Relaxed structures from a DFT study of Cl on N's site in AlN (P63mc)

They can include metastable forms, forms that only their symmetry keeps from distorting, and reference structures, such as a clean host or a free molecule. Many lattices were held, and may come from another functional. Learned potentials proposed many of the starting structures, and made any amorphous part.

A supercell with the defect (80 Al, 1 Cl and 79 N atoms, charge +1, net moment 1 μB), relaxed in HSE06:
160
Lattice="-12.4285 0 0 6.2142 -5.3817 9.9579 -1.5536 13.4542 0" pbc="T T T"
Al -12.429 1.799 0.001
Al -9.318 1.787 0.001
Al -6.215 1.795 0.01
Al -3.114 1.809 0.023
Al -7.762 4.478 0
Al -6.195 7.168 0.012
Al -7.761 9.863 0.001
Al -4.658 9.871 0.004
Al -9.314 12.56 -0.001
Al -6.213 12.564 0.013
Al -3.115 12.572 0.002
N -1.517 4.427 1.844
Cl -0.048 7.146 1.835
N -3.13 7.242 1.842
N -10.874 -0.899 1.9
N -7.752 -0.894 1.902
N -4.661 -0.888 1.913
N -1.57 -0.87 1.899
N -9.313 1.768 1.905
N -6.223 1.783 1.913
N -3.123 1.818 1.923
N 0.007 1.79 1.9
N -4.735 4.448 1.859
N -10.848 4.451 1.889
N -7.78 4.48 1.91
N -9.284 7.173 1.892
N -6.179 7.167 1.91
N -10.857 9.891 1.891
N -7.761 9.857 1.902
N -4.659 9.882 1.902
N -1.566 9.915 1.893
Al -10.879 0.894 2.486
Al -7.756 0.889 2.5
Al -4.663 0.907 2.504
Al -1.567 0.924 2.488
Al -9.3 3.541 2.485
Al -6.234 3.569 2.496
Al -3.145 3.64 2.515
Al 0.004 3.576 2.49
Al -4.625 6.227 2.517
Al -7.707 6.278 2.487
Al -9.306 8.973 2.495
Al -6.198 8.962 2.49
Al -3.115 8.987 2.49
Al -10.852 11.701 2.481
Al -7.756 11.654 2.485
Al -4.663 11.67 2.489
Al -1.582 11.717 2.487
Al -10.594 6.115 2.6
Al -0.004 9.29 2.599
Al -2.046 5.994 2.682
N -9.325 -1.797 4.378
N -6.216 -1.801 4.382
N -3.102 -1.797 4.387
N -0.001 -1.796 4.386
N -7.763 0.9 4.415
N -4.669 0.894 4.421
N -1.549 0.893 4.387
N 1.549 0.894 4.383
N -9.33 3.592 4.383
N -6.216 3.585 4.416
N -3.106 3.563 4.433
N -0.003 3.591 4.392
N -7.777 6.288 4.386
N -4.687 6.297 4.434
N 1.568 6.275 4.413
N -9.326 8.969 4.391
N -6.216 8.973 4.392
N -3.104 8.966 4.393
N 0.002 8.988 4.412
N -1.547 6.282 4.458
Al -7.766 -0.91 4.962
Al -4.659 -0.915 4.963
Al -1.556 -0.896 4.978
Al 1.551 -0.897 4.975
Al -9.335 1.795 4.963
Al -6.212 1.795 5.004
Al -3.096 1.78 4.981
Al -0.003 1.791 4.976
Al -7.777 4.496 4.965
Al -4.645 4.497 4.977
Al -1.557 4.465 5.024
Al 1.544 4.465 5.009
Al -9.306 7.191 5.012
Al -6.227 7.188 4.996
Al -3.126 7.183 5.022
Al 0.003 7.18 5.003
Al -7.764 9.865 4.977
Al -4.662 9.864 4.979
Al -1.576 9.875 5.008
Al 1.572 9.879 5.008
N -6.218 -3.595 6.876
N -3.104 -3.596 6.88
N 0 -3.591 6.889
N 3.105 -3.59 6.888
N -7.774 -0.923 6.853
N -4.654 -0.924 6.858
N -1.553 -0.899 6.875
N 1.552 -0.9 6.871
N -3.083 1.789 6.879
N 0.001 1.796 6.874
N 3.086 1.805 6.853
N -7.786 4.507 6.859
N -4.644 4.5 6.876
N -1.547 4.481 6.91
N 1.547 4.489 6.89
N -9.328 7.185 6.896
N -6.224 7.181 6.896
N -3.104 7.182 6.908
N 0.006 7.183 6.89
N -6.212 1.795 6.98
Al -7.834 0.858 7.394
Al -4.596 0.853 7.405
Al -6.216 3.666 7.404
Al -6.213 -1.805 7.452
Al -3.097 -1.808 7.465
Al -0.003 -1.795 7.466
Al 3.097 -1.8 7.47
Al -1.536 0.89 7.473
Al 1.543 0.895 7.459
Al -3.103 3.584 7.469
Al 0.003 3.581 7.488
Al 3.102 3.596 7.458
Al -7.776 6.295 7.478
Al -4.661 6.294 7.473
Al -1.549 6.281 7.481
Al 1.551 6.283 7.486
Al -6.216 8.974 7.474
Al -3.106 8.973 7.486
Al 0 8.973 7.489
Al 3.105 8.979 7.486
N -6.205 -1.793 9.345
N -4.628 0.876 9.314
N 4.625 0.877 9.289
N -6.218 3.628 9.313
N 3.112 3.601 9.35
N -4.661 -4.479 9.373
N -1.551 -4.484 9.379
N 1.554 -4.48 9.383
N 4.655 -4.47 9.381
N -3.102 -1.8 9.368
N -0.012 -1.803 9.354
N 3.101 -1.791 9.359
N -1.541 0.893 9.375
N 1.556 0.893 9.351
Al -6.219 1.791 9.371
N -3.11 3.583 9.375
N 0.007 3.582 9.382
N -7.774 6.291 9.374
N -4.66 6.285 9.375
N -1.548 6.278 9.38
N 1.552 6.284 9.378
Al -4.656 -0.912 9.936
Al 1.536 -0.905 9.941
Al 4.664 -0.909 9.928
Al -3.091 1.789 9.939
Al 3.101 1.805 9.927
Al -4.655 4.493 9.938
Al 4.651 4.5 9.941
Al -6.216 7.183 9.954
